Relaxed structures from a DFT study of gaseous CH3CF=CH2; name: 2-fluoropropene

They can include metastable forms and fragments. An ion may have rearranged or come apart. Learned potentials proposed many of the starting structures.

The neutral form of the molecule with SMILES C=C(F)C (3 C, 1 F and 5 H atoms, singlet), relaxed in ωB97X-D3(BJ):
9
pbc="F F F"
C 0.892 1.073 -0.228
C 0.044 0.09 -0.47
F -0.291 -0.198 -1.752
C -0.649 -0.808 0.495
H 1.165 1.309 0.792
H 1.321 1.651 -1.036
H -0.362 -0.562 1.517
H -1.732 -0.706 0.392
H -0.389 -1.85 0.291

The cation of the molecule with SMILES C=C(F)C (3 C, 1 F and 5 H atoms, charge +1, doublet), relaxed in ωB97X-D3(BJ):
9
pbc="F F F"
C 0.951 1.074 0.179
C 0.151 0.087 -0.444
F 0.265 0.006 -1.722
C -0.782 -0.834 0.196
H 1.603 1.698 -0.426
H 0.908 1.203 1.254
H -0.79 -0.727 1.278
H -1.784 -0.648 -0.217
H -0.523 -1.859 -0.099

The neutral form of the molecule with SMILES [CH2]C(=C)F (3 C, 1 F and 4 H atoms, doublet), relaxed in ωB97X-D3(BJ):
8
pbc="F F F"
C -1.102 -0.103 -0.576
C -0.111 -0.122 0.377
C 1.21 0.221 0.211
F -0.478 -0.523 1.62
H -2.113 -0.396 -0.328
H -0.868 0.21 -1.585
H 1.56 0.548 -0.758
H 1.903 0.166 1.04

The cation of the molecule with SMILES [CH2]C(=C)F (3 C, 1 F and 4 H atoms, charge +1, singlet), relaxed in ωB97X-D3(BJ):
8
pbc="F F F"
C -1.073 -0.094 -0.543
C -0.126 -0.143 0.453
C 1.174 0.209 0.18
F -0.465 -0.529 1.667
H -2.107 -0.371 -0.349
H -0.793 0.226 -1.541
H 1.451 0.527 -0.82
H 1.94 0.175 0.952

The anion of the molecule with SMILES [CH2]C(=C)F (3 C, 1 F and 4 H atoms, charge -1, singlet), relaxed in ωB97X-D3(BJ):
8
pbc="F F F"
C -1.156 -0.099 -0.563
C -0.082 -0.099 0.305
C 1.256 0.22 0.191
F -0.43 -0.516 1.595
H -2.122 -0.462 -0.236
H -1.02 0.212 -1.591
H 1.654 0.551 -0.761
H 1.9 0.193 1.06

The neutral form of the molecule with SMILES [CH]=C(C)F (3 C, 1 F and 4 H atoms, doublet), relaxed in ωB97X-D3(BJ):
8
pbc="F F F"
C 1.505 -0.477 0.055
C 0.43 0.256 -0.047
C -0.995 -0.171 0.041
F 0.546 1.602 -0.264
H 2.578 -0.4 0.029
H -1.058 -1.244 0.217
H -1.491 0.359 0.858
H -1.515 0.074 -0.889

The cation of the molecule with SMILES [CH]=C(C)F (3 C, 1 F and 4 H atoms, charge +1, singlet), relaxed in ωB97X-D3(BJ):
8
pbc="F F F"
C 1.237 0.093 0.027
C 0.266 0.847 -0.207
C -0.68 -0.37 0.067
F -0.155 2.004 -0.522
H 2.009 -0.626 0.242
H -0.182 -1.32 0.332
H -1.283 -0.083 0.932
H -1.211 -0.545 -0.871

The anion of the molecule with SMILES [CH]=C(C)F (3 C, 1 F and 4 H atoms, charge -1, singlet), relaxed in ωB97X-D3(BJ):
8
pbc="F F F"
C 0.749 -1.874 0.215
C 0.156 -0.841 0.033
C -0.566 0.406 -0.188
F 0.665 2.845 0.306
H 1.299 -2.768 0.386
H -1.464 0.425 0.437
H -0.879 0.466 -1.236
H 0.041 1.339 0.047
